Relaxed surfaces of Zr3InN (Pm-3m)

Miller indices refer to the conventional cell with roughly a = 4.5 Å. A slab's termination, or an adsorbate's site, needn't be the most stable one. Unless it was free, the lattice is the bulk crystal's, which may come from another functional.

A (100) slab (2 In, 2 N and 6 Zr atoms), relaxed in RPBE with the first 5 atoms held:
10
Lattice="4.5481 0 0 0 4.5481 0 0 0 21.8221" pbc="T T F"
In 0 0 6.229
Zr 2.274 2.274 6.314
Zr 2.274 0 8.524
Zr 0 2.274 8.524
N 2.274 2.274 8.524
In 0 0 10.801
Zr 2.274 2.274 10.774
Zr 2.274 0 12.923
Zr 0 2.274 12.923
N 2.274 2.274 13.206

A (100) slab (2 In, 2 N and 6 Zr atoms), relaxed in RPBE with the first 5 atoms held:
10
Lattice="4.5481 0 0 0 4.5481 0 0 0 21.8221" pbc="T T F"
N 2.274 2.274 6.098
Zr 2.274 0 6.384
Zr 0 2.274 6.384
In 0 0 8.524
Zr 2.274 2.274 8.524
Zr 2.274 0 10.734
Zr 0 2.274 10.734
N 2.274 2.274 10.815
In 0 0 13.048
Zr 2.274 2.274 12.982

A (100) slab with N added as an adsorbate (4 In, 5 N and 12 Zr atoms), relaxed in RPBE with the first 10 atoms held:
21
Lattice="4.5481 4.5481 0 -4.5481 4.5481 0 0 0 21.8221" pbc="T T F"
In 0 0 6.229
In 0 4.548 6.229
Zr -2.274 2.274 6.314
Zr 2.274 2.274 6.314
N -2.274 2.274 8.524
Zr 0 2.274 8.524
N 2.274 2.274 8.524
Zr -2.274 4.548 8.524
Zr 2.274 4.548 8.524
Zr 0 6.822 8.524
In 0 0 10.757
Zr 2.274 2.274 10.809
Zr 2.274 6.822 10.81
In 0 4.548 10.909
Zr -0.001 2.131 13.143
Zr -2.417 4.548 13.143
Zr 2.416 4.548 13.143
Zr 0 6.964 13.143
N -2.274 2.274 13.236
N 2.274 2.274 13.235
N 4.548 4.548 13.64
